Relaxed structures: CsNa2CuO2

In CsNa2CuO2, every Cs atom was replaced by K or Rb. Each began in the structure of CsNa2CuO2, and the atoms and the lattice relaxed within its symmetry.

CsNa2CuO2 (I4/mmm), relaxed in GAM (VASP):
{"group": "I4/mmm", "cell": {"a": 4.715, "c": 10.477}, "sites": [["Cs", "2a", 0, 0, 0], ["Cu", "2b", 0, 0, 0.5], ["Na", "4d", 0, 0.5, 0.25], ["O", "4e", 0, 0, 0.3229]]}

CsNa2CuO2 (I4/mmm), relaxed in WC (SIESTA):
{"group": "I4/mmm", "cell": {"a": 4.621, "c": 9.809}, "sites": [["Cs", "2a", 0, 0, 0], ["Cu", "2b", 0, 0, 0.5], ["Na", "4d", 0, 0.5, 0.25], ["O", "4e", 0, 0, 0.3159]]}

KNa2CuO2 (I4/mmm), relaxed in PBEsol (Quantum ESPRESSO):
{"group": "I4/mmm", "cell": {"a": 4.642, "c": 9.026}, "sites": [["Cu", "2b", 0, 0, 0.5], ["K", "2a", 0, 0, 0], ["Na", "4d", 0, 0.5, 0.25], ["O", "4e", 0, 0, 0.3028]]}

KNa2CuO2 (I4/mmm), relaxed in GAM (VASP):
{"group": "I4/mmm", "cell": {"a": 4.73, "c": 9.393}, "sites": [["Cu", "2b", 0, 0, 0.5], ["K", "2a", 0, 0, 0], ["Na", "4d", 0, 0.5, 0.25], ["O", "4e", 0, 0, 0.3046]]}

KNa2CuO2 (I4/mmm), relaxed in WC (SIESTA):
{"group": "I4/mmm", "cell": {"a": 4.64, "c": 9.085}, "sites": [["Cu", "2b", 0, 0, 0.5], ["K", "2a", 0, 0, 0], ["Na", "4d", 0, 0.5, 0.25], ["O", "4e", 0, 0, 0.3028]]}

RbNa2CuO2 (I4/mmm), relaxed in GAM (VASP) (doubtful: it relaxed to a cell whose proportions differ from the given one's by over 8%):
{"group": "I4/mmm", "cell": {"a": 4.611, "c": 10.402}, "sites": [["Cu", "2b", 0, 0, 0.5], ["Na", "4d", 0, 0.5, 0.25], ["O", "4e", 0, 0, 0.323], ["Rb", "2a", 0, 0, 0]]}

RbNa2CuO2 (I4/mmm), relaxed in r2SCAN (VASP):
{"group": "I4/mmm", "cell": {"a": 4.572, "c": 9.663}, "sites": [["Cu", "2b", 0, 0, 0.5], ["Na", "4d", 0, 0.5, 0.25], ["O", "4e", 0, 0, 0.3145], ["Rb", "2a", 0, 0, 0]]}

RbNa2CuO2 (I4/mmm), relaxed in WC (SIESTA):
{"group": "I4/mmm", "cell": {"a": 4.608, "c": 9.527}, "sites": [["Cu", "2b", 0, 0, 0.5], ["Na", "4d", 0, 0.5, 0.25], ["O", "4e", 0, 0, 0.3115], ["Rb", "2a", 0, 0, 0]]}

RbNa2CuO2 (I4/mmm), held on the lattice of CsNa2CuO2, relaxed in GAM (VASP):
{"group": "I4/mmm", "cell": {"a": 4.716, "c": 10.473}, "sites": [["Cu", "2b", 0, 0, 0.5], ["Na", "4d", 0, 0.5, 0.25], ["O", "4e", 0, 0, 0.3234], ["Rb", "2a", 0, 0, 0]]}

RbNa2CuO2 (I4/mmm), held on the lattice of CsNa2CuO2, relaxed in WC (SIESTA):
{"group": "I4/mmm", "cell": {"a": 4.621, "c": 9.811}, "sites": [["Cu", "2b", 0, 0, 0.5], ["Na", "4d", 0, 0.5, 0.25], ["O", "4e", 0, 0, 0.3164], ["Rb", "2a", 0, 0, 0]]}
